Relaxed structures: R-3m Ge4As2Te7(0001) on Pm-3m K3OI(100)

9 cells of Ge4As2Te7(0001) on 5 of K3OI(100), with [10-10] along [011]; the film is strained by +3.6% and −0.3% in the plane and −1.0% along its normal. The learned potential PET-MAD placed the film on the substrate, for up to three pairs of terminations. DFT then relaxed up to 6 Å on each side of the interface, with the rest of the substrate held and the rest of the film rigid, and the same atoms of each slab alone.

The interface (18 As, 36 Ge, 20 I, 60 K, 20 O and 63 Te atoms), relaxed in r2SCAN+rVV10:
217
Lattice="5.2581 5.2581 0 -15.7744 10.5163 0 0 0 56" pbc="T T F"
K -2.627 2.629 7.15
K 2.632 2.629 7.15
I -5.263 5.26 7.241
I -0.005 5.26 7.241
I 5.254 5.26 7.241
K -7.885 7.887 7.15
K -2.626 7.887 7.15
I -10.521 10.518 7.241
I -5.263 10.518 7.241
K -7.885 13.146 7.15
O -2.624 2.631 9.677
K 0.012 2.636 9.735
K -2.634 5.259 9.74
K 2.624 5.259 9.74
K -10.505 7.894 9.735
O -7.882 7.889 9.677
K -5.247 7.894 9.735
O -2.624 7.889 9.677
K 0.012 7.894 9.735
K -13.151 10.517 9.74
K -7.893 10.517 9.74
K -2.634 10.517 9.74
O -13.141 13.147 9.677
O -7.883 13.147 9.677
K -10.505 13.152 9.735
I 0 0 12.333
K -2.629 2.629 12.333
K 2.629 2.629 12.333
I -5.258 5.258 12.333
I 0 5.258 12.333
K -7.887 7.887 12.333
K -2.629 7.887 12.333
I -10.516 10.516 12.333
I -5.258 10.516 12.333
K -7.887 13.145 12.333
O -2.629 2.629 14.962
K 0 2.629 14.962
O 2.629 2.629 14.962
K -7.887 5.258 14.962
K -2.629 5.258 14.962
K 2.629 5.258 14.962
K -10.516 7.887 14.962
O -7.887 7.887 14.962
K -5.258 7.887 14.962
O -2.629 7.887 14.962
K 0 7.887 14.962
K -13.145 10.516 14.962
K -7.887 10.516 14.962
K -10.516 13.145 14.962
O -7.887 13.145 14.962
I 0 0 17.591
K -2.629 2.629 17.591
K 2.629 2.629 17.591
I -5.258 5.258 17.591
I 0 5.258 17.591
K -7.887 7.887 17.591
K -2.629 7.887 17.591
I -10.516 10.516 17.591
I -5.258 10.516 17.591
K -7.887 13.145 17.591
O -2.629 2.629 20.22
K 0 2.629 20.22
O 2.629 2.629 20.22
K -7.887 5.258 20.22
K -2.629 5.258 20.22
K 2.629 5.258 20.22
K -10.516 7.887 20.22
O -7.887 7.887 20.22
K -5.258 7.887 20.22
O -2.629 7.887 20.22
K 0 7.887 20.22
K -13.145 10.516 20.22
K -7.887 10.516 20.22
K -10.516 13.145 20.22
O -7.887 13.145 20.22
K -2.605 7.91 22.787
K -13.048 13.094 22.791
K -7.946 13.242 22.792
I -0.048 0.057 22.85
K -2.646 2.623 22.856
I 0.009 5.247 22.93
I -5.249 5.268 22.904
K -7.892 7.869 22.857
I -10.461 10.466 22.85
I -5.27 10.526 22.932
O -2.611 7.906 25.261
O -13.085 13.114 25.271
O -7.921 13.205 25.274
K 0.212 2.54 25.485
K -7.981 10.727 25.48
O -2.661 2.62 25.602
K 2.734 5.087 25.627
K -2.65 5.406 25.606
O -7.89 7.851 25.613
K -5.111 7.872 25.612
K -10.687 7.985 25.619
K -0.112 7.942 25.698
K -2.575 10.404 25.705
K -13.121 10.532 25.687
K -10.503 13.174 25.692
Te -2.308 2.599 27.658
Te -7.944 8.236 27.664
Te -5.222 5.315 28.334
Te -7.068 12.292 28.446
Te 1.744 3.478 28.457
Te -11.02 11.049 28.463
Te -10.008 15.301 28.462
Te -1.18 6.394 28.557
Te -4.153 9.37 28.561
As -3.1 4.418 29.768
As -6.13 7.443 29.763
As -0.363 1.627 29.871
As -8.922 10.179 29.867
As 0.922 5.527 30.018
As -13.11 9.178 29.985
As -5.033 11.483 30.022
As -11.893 13.216 29.987
As -2.005 8.556 30.074
Te -0.571 4.134 31.796
Te 3.567 5.361 31.755
Te -7.522 5.945 31.757
Te -3.481 7.072 31.799
Te 0.656 8.289 31.757
Te -10.447 8.857 31.755
Te -6.417 9.981 31.797
Te -13.38 11.749 31.793
Te -9.314 12.95 31.795
Ge -2.419 2.305 33.427
Ge 1.67 3.473 33.427
Ge -5.341 5.226 33.427
Ge -1.251 6.394 33.427
Ge -8.262 8.147 33.427
Ge -4.172 9.316 33.427
Ge -11.183 11.068 33.427
Ge -7.093 12.237 33.427
Ge -10.015 15.158 33.427
Te 0.106 1.888 35.224
Te -2.815 4.809 35.224
Te 1.274 5.978 35.224
Te -9.826 6.562 35.224
Te -5.736 7.731 35.224
Te -1.647 8.899 35.224
Te -12.747 9.483 35.224
Te -8.658 10.652 35.224
Te -11.579 13.573 35.224
Ge -0.659 4.067 36.902
Ge 3.431 5.235 36.902
Ge -7.67 5.819 36.902
Ge -3.58 6.988 36.902
Ge 0.509 8.156 36.902
Ge -10.591 8.741 36.902
Ge -6.501 9.909 36.902
Ge -13.512 11.662 36.902
Ge -9.423 12.83 36.902
Te -2.222 2.484 38.672
Te 1.867 3.652 38.672
Te -5.143 5.405 38.672
Te -1.054 6.574 38.672
Te -8.065 8.326 38.672
Te -3.975 9.495 38.672
Te -15.075 10.079 38.672
Te -10.986 11.248 38.672
Te -6.896 12.416 38.672
Ge -0.072 1.726 40.404
Ge -2.993 4.647 40.404
Ge 1.097 5.816 40.404
Ge -5.914 7.568 40.404
Ge -1.824 8.737 40.404
Ge -12.925 9.321 40.404
Ge -8.835 10.489 40.404
Ge -4.746 11.658 40.404
Ge -11.756 13.411 40.404
Te -4.554 3.057 42.117
Te -0.465 4.225 42.117
Te 3.625 5.393 42.117
Te -7.476 5.978 42.117
Te -3.386 7.146 42.117
Te -10.397 8.899 42.117
Te -6.307 10.067 42.117
Te -13.318 11.82 42.117
Te -9.228 12.989 42.117
Ge -2.423 2.305 43.885
Ge 1.666 3.473 43.885
Ge -5.345 5.226 43.885
Ge -1.255 6.394 43.885
Ge -8.266 8.147 43.885
Ge -4.176 9.316 43.885
Ge -11.187 11.068 43.885
Ge -7.097 12.237 43.885
Ge -10.019 15.158 43.885
Te 0.11 1.891 45.547
Te -2.811 4.812 45.547
Te 1.278 5.981 45.547
Te -9.822 6.565 45.547
Te -5.732 7.734 45.547
Te -1.643 8.902 45.547
Te -12.743 9.486 45.547
Te -8.654 10.655 45.547
Te -11.575 13.576 45.547
As -0.63 4.126 47.362
As 3.46 5.294 47.362
As -7.641 5.878 47.362
As -3.551 7.047 47.362
As 0.539 8.215 47.362
As -10.562 8.8 47.362
As -6.472 9.968 47.362
As -13.483 11.721 47.362
As -9.393 12.889 47.362
Te -2.199 2.507 48.872
Te 1.891 3.675 48.872
Te -5.12 5.428 48.872
Te -1.03 6.596 48.872
Te -8.041 8.349 48.872
Te -3.952 9.518 48.872
Te -15.052 10.102 48.872
Te -10.963 11.27 48.872
Te -6.873 12.439 48.872

The strained slab of R-3m Ge4As2Te7(0001) alone (18 As, 36 Ge and 63 Te atoms), relaxed in r2SCAN+rVV10:
117
Lattice="5.2581 5.2581 0 -15.7744 10.5163 0 0 0 33.6" pbc="T T F"
Te -2.313 2.392 6.558
Te 1.778 3.56 6.56
Te -5.233 5.313 6.559
Te -1.145 6.483 6.56
Te -8.155 8.235 6.56
Te -4.066 9.403 6.56
Te -11.076 11.156 6.56
Te -6.986 12.325 6.557
Te -9.908 15.247 6.555
As -0.193 1.604 8.069
As -3.114 4.525 8.069
As 0.975 5.693 8.07
As -6.035 7.446 8.07
As -1.946 8.615 8.07
As -13.048 9.199 8.068
As -8.956 10.369 8.07
As -4.868 11.537 8.07
As -11.876 13.289 8.07
Te -0.512 4.198 9.937
Te 3.578 5.367 9.937
Te -7.523 5.951 9.938
Te -3.433 7.119 9.937
Te 0.657 8.288 9.937
Te -10.444 8.872 9.937
Te -6.354 10.04 9.937
Te -13.365 11.793 9.937
Te -9.275 12.962 9.938
Ge -2.397 2.331 11.589
Ge 1.693 3.5 11.589
Ge -5.318 5.252 11.589
Ge -1.228 6.421 11.589
Ge -8.239 8.174 11.589
Ge -4.149 9.342 11.589
Ge -11.16 11.095 11.589
Ge -7.071 12.263 11.589
Ge -9.992 15.184 11.589
Te 0.129 1.915 13.386
Te -2.792 4.836 13.386
Te 1.297 6.004 13.386
Te -9.803 6.589 13.386
Te -5.714 7.757 13.386
Te -1.624 8.925 13.386
Te -12.724 9.51 13.386
Te -8.635 10.678 13.386
Te -11.556 13.599 13.386
Ge -0.636 4.093 15.064
Ge 3.453 5.262 15.064
Ge -7.647 5.846 15.064
Ge -3.557 7.014 15.064
Ge 0.532 8.183 15.064
Ge -10.568 8.767 15.064
Ge -6.479 9.936 15.064
Ge -13.489 11.688 15.064
Ge -9.4 12.857 15.064
Te -2.199 2.51 16.834
Te 1.89 3.679 16.834
Te -5.121 5.432 16.834
Te -1.031 6.6 16.834
Te -8.042 8.353 16.834
Te -3.952 9.521 16.834
Te -15.053 10.105 16.834
Te -10.963 11.274 16.834
Te -6.873 12.442 16.834
Ge -0.049 1.752 18.566
Ge -2.97 4.674 18.566
Ge 1.12 5.842 18.566
Ge -5.891 7.595 18.566
Ge -1.802 8.763 18.566
Ge -12.902 9.348 18.566
Ge -8.812 10.516 18.566
Ge -4.723 11.684 18.566
Ge -11.734 13.437 18.566
Te -4.532 3.083 20.279
Te -0.442 4.251 20.279
Te 3.648 5.42 20.279
Te -7.453 6.004 20.279
Te -3.363 7.173 20.279
Te -10.374 8.925 20.279
Te -6.284 10.094 20.279
Te -13.295 11.847 20.279
Te -9.206 13.015 20.279
Ge -2.401 2.331 22.047
Ge 1.689 3.5 22.047
Ge -5.322 5.253 22.047
Ge -1.232 6.421 22.047
Ge -8.243 8.174 22.047
Ge -4.153 9.342 22.047
Ge -11.164 11.095 22.047
Ge -7.075 12.263 22.047
Ge -9.996 15.184 22.047
Te 0.133 1.918 23.709
Te -2.788 4.839 23.709
Te 1.301 6.007 23.709
Te -9.799 6.592 23.709
Te -5.71 7.76 23.709
Te -1.62 8.928 23.709
Te -12.72 9.513 23.709
Te -8.631 10.681 23.709
Te -11.552 13.602 23.709
As -0.607 4.152 25.524
As 3.483 5.321 25.524
As -7.618 5.905 25.524
As -3.528 7.073 25.524
As 0.561 8.242 25.524
As -10.539 8.826 25.524
As -6.449 9.995 25.524
As -13.46 11.747 25.524
As -9.371 12.916 25.524
Te -2.176 2.533 27.034
Te 1.913 3.702 27.034
Te -5.097 5.455 27.034
Te -1.008 6.623 27.034
Te -8.019 8.376 27.034
Te -3.929 9.544 27.034
Te -15.029 10.128 27.034
Te -10.94 11.297 27.034
Te -6.85 12.465 27.034

The interface (18 As, 36 Ge, 20 I, 60 K, 20 O and 63 Te atoms), relaxed in r2SCAN+rVV10:
217
Lattice="5.2581 5.2581 0 -15.7744 10.5163 0 0 0 56" pbc="T T F"
K 0.005 2.63 6.945
K -7.885 5.262 6.941
K -2.627 5.262 6.941
K 2.631 5.262 6.941
K -10.511 7.888 6.945
K -5.253 7.888 6.945
K 0.005 7.888 6.945
K -13.143 10.52 6.941
K -7.885 10.52 6.941
K -10.511 13.146 6.945
O -2.63 2.628 7.077
O 2.628 2.628 7.077
O -7.889 7.886 7.077
O -2.63 7.886 7.077
O -7.889 13.144 7.077
I -5.26 5.254 9.584
I -0.002 5.254 9.584
I 5.256 5.254 9.584
I -10.518 10.512 9.584
I -5.26 10.512 9.584
K -2.636 2.627 9.653
K 2.623 2.627 9.653
K -7.894 7.885 9.653
K -2.636 7.885 9.653
K -7.894 13.143 9.653
O -2.629 2.629 12.262
K 0 2.629 12.262
O 2.629 2.629 12.262
K -7.887 5.258 12.262
K -2.629 5.258 12.262
K 2.629 5.258 12.262
K -10.516 7.887 12.262
O -7.887 7.887 12.262
K -5.258 7.887 12.262
O -2.629 7.887 12.262
K 0 7.887 12.262
K -13.145 10.516 12.262
K -7.887 10.516 12.262
K -10.516 13.145 12.262
O -7.887 13.145 12.262
I 0 0 14.891
K -2.629 2.629 14.891
K 2.629 2.629 14.891
I -5.258 5.258 14.891
I 0 5.258 14.891
K -7.887 7.887 14.891
K -2.629 7.887 14.891
I -10.516 10.516 14.891
I -5.258 10.516 14.891
K -7.887 13.145 14.891
O -2.629 2.629 17.52
K 0 2.629 17.52
O 2.629 2.629 17.52
K -7.887 5.258 17.52
K -2.629 5.258 17.52
K 2.629 5.258 17.52
K -10.516 7.887 17.52
O -7.887 7.887 17.52
K -5.258 7.887 17.52
O -2.629 7.887 17.52
K 0 7.887 17.52
K -13.145 10.516 17.52
K -7.887 10.516 17.52
K -10.516 13.145 17.52
O -7.887 13.145 17.52
I 0 0 20.149
K -2.629 2.629 20.149
K 2.629 2.629 20.149
I -5.258 5.258 20.149
I 0 5.258 20.149
K -7.887 7.887 20.149
K -2.629 7.887 20.149
I -10.516 10.516 20.149
I -5.258 10.516 20.149
K -7.887 13.145 20.149
O -2.628 2.63 22.774
K 0.003 2.626 22.765
O 2.631 2.63 22.774
K -7.883 5.26 22.789
K -2.627 5.259 22.758
K 2.626 5.259 22.774
K -10.513 7.887 22.781
O -7.886 7.888 22.775
K -5.255 7.892 22.759
O -2.626 7.89 22.777
K 0.002 7.895 22.794
K -13.14 10.517 22.776
K -7.893 10.518 22.761
K -10.514 13.149 22.774
O -7.885 13.146 22.775
I 0.008 0.01 25.123
I -0.008 5.246 25.118
I -5.229 5.289 25.135
I -10.501 10.53 25.128
I -5.274 10.506 25.117
K -2.608 2.644 25.382
K 2.617 2.628 25.383
K -7.866 7.911 25.384
K -2.662 7.857 25.386
K -7.895 13.126 25.384
Te 0.457 2.103 28.601
Te -2.472 5.004 28.611
Te 1.645 6.167 28.629
Te -9.475 6.766 28.633
Te -5.382 7.921 28.601
Te -8.281 10.848 28.598
Te -11.237 13.726 28.647
Te -1.331 9.049 28.678
Te -12.435 9.657 28.659
As -0.338 4.188 30.114
As 3.753 5.345 30.141
As -3.24 7.127 30.125
As -6.176 10.025 30.109
As -13.185 11.806 30.139
As -9.07 12.956 30.136
As -4.41 3.013 30.155
As -7.352 5.946 30.156
As -10.271 8.855 30.151
Te -1.831 2.705 31.98
Te 2.254 3.876 31.988
Te -4.758 5.624 32
Te -0.666 6.794 31.995
Te -7.675 8.55 31.98
Te -3.588 9.717 31.994
Te -14.688 10.3 31.998
Te -10.599 11.468 31.999
Te -6.506 12.635 31.989
Ge 0.372 2.005 33.642
Ge -2.549 4.926 33.642
Ge 1.54 6.094 33.642
Ge -9.56 6.679 33.642
Ge -5.47 7.847 33.642
Ge -1.381 9.015 33.642
Ge -12.481 9.6 33.642
Ge -8.392 10.768 33.642
Ge -11.313 13.689 33.642
Te -4.113 3.341 35.44
Te -0.024 4.509 35.44
Te 4.066 5.678 35.44
Te -7.035 6.262 35.44
Te -2.945 7.431 35.44
Te -9.956 9.183 35.44
Te -5.866 10.352 35.44
Te -12.877 12.104 35.44
Te -8.787 13.273 35.44
Ge -1.957 2.598 37.118
Ge 2.132 3.767 37.118
Ge -4.878 5.52 37.118
Ge -0.789 6.688 37.118
Ge -7.799 8.441 37.118
Ge -3.71 9.609 37.118
Ge -14.81 10.194 37.118
Ge -10.721 11.362 37.118
Ge -6.631 12.53 37.118
Te 0.569 2.184 38.887
Te -2.352 5.105 38.887
Te 1.738 6.274 38.887
Te -9.363 6.858 38.887
Te -5.273 8.026 38.887
Te -1.183 9.195 38.887
Te -12.284 9.779 38.887
Te -8.194 10.947 38.887
Te -11.115 13.869 38.887
Ge -4.291 3.179 40.62
Ge -0.201 4.347 40.62
Ge 3.888 5.516 40.62
Ge -7.212 6.1 40.62
Ge -3.123 7.268 40.62
Ge -10.133 9.021 40.62
Ge -6.044 10.19 40.62
Ge -13.055 11.942 40.62
Ge -8.965 13.111 40.62
Te -1.763 2.756 42.332
Te 2.327 3.925 42.332
Te -4.684 5.678 42.332
Te -0.594 6.846 42.332
Te -7.605 8.599 42.332
Te -3.516 9.767 42.332
Te -14.616 10.352 42.332
Te -10.526 11.52 42.332
Te -6.437 12.688 42.332
Ge 0.368 2.005 44.101
Ge -2.553 4.926 44.101
Ge 1.536 6.094 44.101
Ge -9.564 6.679 44.101
Ge -5.474 7.847 44.101
Ge -1.385 9.016 44.101
Ge -12.485 9.6 44.101
Ge -8.395 10.768 44.101
Ge -11.317 13.69 44.101
Te -4.109 3.344 45.763
Te -0.02 4.512 45.763
Te 4.07 5.681 45.763
Te -7.03 6.265 45.763
Te -2.941 7.434 45.763
Te -9.952 9.186 45.763
Te -5.862 10.355 45.763
Te -12.873 12.107 45.763
Te -8.783 13.276 45.763
As -1.928 2.657 47.577
As 2.162 3.826 47.577
As -4.849 5.578 47.577
As -0.759 6.747 47.577
As -7.77 8.5 47.577
As -3.681 9.668 47.577
As -14.781 10.252 47.577
As -10.691 11.421 47.577
As -6.602 12.589 47.577
Te 0.593 2.207 49.088
Te -2.329 5.128 49.088
Te 1.761 6.297 49.088
Te -9.339 6.881 49.088
Te -5.25 8.049 49.088
Te -1.16 9.218 49.088
Te -12.261 9.802 49.088
Te -8.171 10.97 49.088
Te -11.092 13.892 49.088
